Relaxed structures: Fm-3m Pb(100) on C2/m Al2O3(100)

5 cells of Pb(100) on 4 of Al2O3(100), with [031] along [021]; the film is strained by +4.6% and +1.1% in the plane and −4.9% along its normal. The learned potential PET-MAD placed the film on the substrate, for up to three pairs of terminations. DFT then relaxed up to 6 Å on each side of the interface, with the rest of the substrate held and the rest of the film rigid, and the same atoms of each slab alone.

The interface (Al64O96Pb25), relaxed in r2SCAN+rVV10:
185
Lattice="5.8057 5.6097 0 -5.8057 5.6097 0 0 0 48" pbc="T T F"
O -4.354 6.749 7.243
O -1.451 6.749 7.243
O 1.452 6.749 7.243
O 4.355 6.749 7.243
O -4.355 4.311 7.268
O -1.452 4.311 7.268
O 1.451 4.311 7.268
O 4.354 4.311 7.268
Al -2.903 5.534 7.501
Al 0 5.534 7.501
Al 2.903 5.534 7.501
Al 0 11.144 7.501
Al -1.451 2.719 8.081
Al 1.452 2.719 8.081
Al -1.451 8.329 8.081
Al 1.452 8.329 8.081
O 0.001 2.703 9.097
O -2.902 8.312 9.097
O 0.001 8.312 9.097
O 2.903 8.312 9.097
O -2.902 5.559 9.32
O 0.001 5.559 9.32
O 2.904 5.559 9.32
O 0.001 11.168 9.32
Al -4.354 5.522 10.287
Al -1.451 5.522 10.287
Al 1.452 5.522 10.287
Al 4.355 5.522 10.287
Al 0.001 2.798 10.978
Al -2.902 8.408 10.978
Al 0.001 8.408 10.978
Al 2.904 8.408 10.978
O -1.451 3.965 11.071
O 1.452 3.965 11.071
O -1.451 9.575 11.071
O 1.452 9.575 11.071
O -1.451 1.454 11.176
O 1.452 1.454 11.176
O -1.451 7.064 11.176
O 1.452 7.064 11.176
O 0 2.636 12.924
O -2.903 8.245 12.924
O 0 8.245 12.924
O 2.903 8.245 12.924
O 0 0.106 13.052
O -2.903 5.715 13.052
O 0 5.715 13.052
O 2.903 5.715 13.052
Al -4.354 6.894 13.094
Al -1.451 6.894 13.094
Al 1.451 6.894 13.094
Al 4.354 6.894 13.094
Al -2.903 4.162 13.862
Al 0 4.162 13.862
Al 2.903 4.162 13.862
Al 0 9.772 13.862
O -1.451 4.113 14.844
O 1.451 4.113 14.844
O -1.451 9.723 14.844
O 1.451 9.723 14.844
O -1.451 1.406 14.953
O 1.451 1.406 14.953
O -1.451 7.016 14.953
O 1.451 7.016 14.953
Al 0 1.357 15.935
Al -2.903 6.966 15.935
Al 0 6.966 15.935
Al 2.903 6.966 15.935
Al -4.354 4.235 16.703
Al -1.451 4.235 16.703
Al 1.451 4.235 16.703
Al 4.354 4.235 16.703
O -2.903 5.413 16.744
O 0 5.413 16.744
O 2.903 5.413 16.744
O 0 11.023 16.744
O -2.903 2.883 16.873
O 0 2.883 16.873
O 2.903 2.883 16.873
O 0 8.493 16.873
O -1.451 4.061 18.626
O 1.451 4.061 18.626
O -1.451 9.671 18.626
O 1.451 9.671 18.626
O -1.451 1.531 18.754
O 1.451 1.531 18.754
Al 0 2.709 18.796
O -1.451 7.141 18.754
O 1.451 7.141 18.754
Al -2.903 8.319 18.796
Al 0 8.319 18.796
Al 2.903 8.319 18.796
Al -4.354 5.587 19.564
Al -1.451 5.587 19.564
Al 1.451 5.587 19.564
Al 4.354 5.587 19.564
O -2.903 5.538 20.546
O 0 5.538 20.546
O 2.903 5.538 20.546
O 0 11.148 20.546
O -2.903 2.831 20.655
O 0 2.831 20.655
O 2.903 2.831 20.655
O 0 8.441 20.655
Al -1.451 2.782 21.636
Al 1.451 2.782 21.636
Al -1.451 8.392 21.636
Al 1.451 8.392 21.636
Al 0 0.05 22.404
Al -2.903 5.66 22.404
Al 0 5.66 22.404
Al 2.903 5.66 22.404
O -4.354 6.838 22.446
O -1.451 6.838 22.446
O 1.451 6.838 22.446
O 4.354 6.838 22.446
O -4.354 4.308 22.574
O -1.451 4.308 22.574
O 1.451 4.308 22.574
O 4.354 4.308 22.574
O -2.904 5.487 24.332
O -0.001 5.485 24.33
O 2.902 5.485 24.329
O 0 11.096 24.331
O -2.903 2.973 24.443
O -0.001 2.972 24.447
O 2.902 2.971 24.447
O -0.001 8.582 24.444
Al -1.452 4.141 24.522
Al 1.451 4.14 24.522
Al -1.453 9.75 24.52
Al 1.451 9.752 24.521
Al 0.001 1.415 25.233
Al -2.905 7.025 25.235
Al -0.003 7.025 25.227
Al 2.903 7.025 25.225
O -4.356 6.989 26.206
O -1.451 6.99 26.2
O 1.451 6.989 26.191
O 4.352 6.987 26.196
O -4.355 4.236 26.401
O -1.452 4.237 26.402
O 1.45 4.237 26.402
O 4.353 4.237 26.401
Al -2.904 4.22 27.412
Al -0.001 4.217 27.414
Al 2.902 4.216 27.411
Al -0.001 9.829 27.409
Al -1.449 1.402 28.019
Al 1.451 1.404 28.036
Al -1.455 7.015 28.026
Al 1.45 7.013 28.01
O -0.006 2.633 28.228
O -2.9 8.245 28.232
O 0.003 8.244 28.231
O 2.898 8.241 28.225
O -0.007 0.179 28.256
O -2.902 5.79 28.256
O 0.005 5.793 28.254
O 2.9 5.791 28.256
Pb 1.181 1.501 31.51
Pb -2.299 2.581 31.495
Pb 2.416 4.875 31.455
Pb -1.138 6.026 31.499
Pb -0.025 9.337 31.452
Pb 0.037 3.761 33.526
Pb -3.466 4.848 33.528
Pb 4.69 5.977 33.592
Pb 1.187 7.107 33.562
Pb -2.313 8.235 33.594
Pb 1.188 1.498 35.828
Pb -2.295 2.619 35.828
Pb 2.349 4.863 35.828
Pb -1.134 5.985 35.828
Pb 0.027 9.351 35.828
Pb 0.022 3.739 38.287
Pb -3.461 4.861 38.287
Pb 4.667 5.983 38.287
Pb 1.184 7.105 38.287
Pb -2.3 8.227 38.287
Pb 1.189 1.492 40.539
Pb -2.294 2.614 40.539
Pb 2.35 4.858 40.539
Pb -1.133 5.98 40.539
Pb 0.028 9.346 40.539

The strained slab of Fm-3m Pb(100) alone (Pb25), relaxed in r2SCAN+rVV10:
25
Lattice="5.8057 5.6097 0 -5.8057 5.6097 0 0 0 22.4" pbc="T T F"
Pb 1.186 1.495 6.842
Pb -2.297 2.617 6.842
Pb 2.347 4.861 6.842
Pb -1.136 5.983 6.842
Pb 0.025 9.349 6.842
Pb 0.024 3.739 8.91
Pb -3.459 4.861 8.91
Pb 4.669 5.983 8.91
Pb 1.185 7.105 8.91
Pb -2.298 8.227 8.91
Pb 1.187 1.496 11.188
Pb -2.297 2.618 11.188
Pb 2.348 4.862 11.188
Pb -1.136 5.984 11.188
Pb 0.025 9.35 11.188
Pb 0.021 3.738 13.647
Pb -3.462 4.86 13.647
Pb 4.666 5.982 13.647
Pb 1.182 7.104 13.647
Pb -2.301 8.225 13.647
Pb 1.188 1.491 15.899
Pb -2.295 2.613 15.899
Pb 2.349 4.857 15.899
Pb -1.134 5.979 15.899
Pb 0.027 9.345 15.899
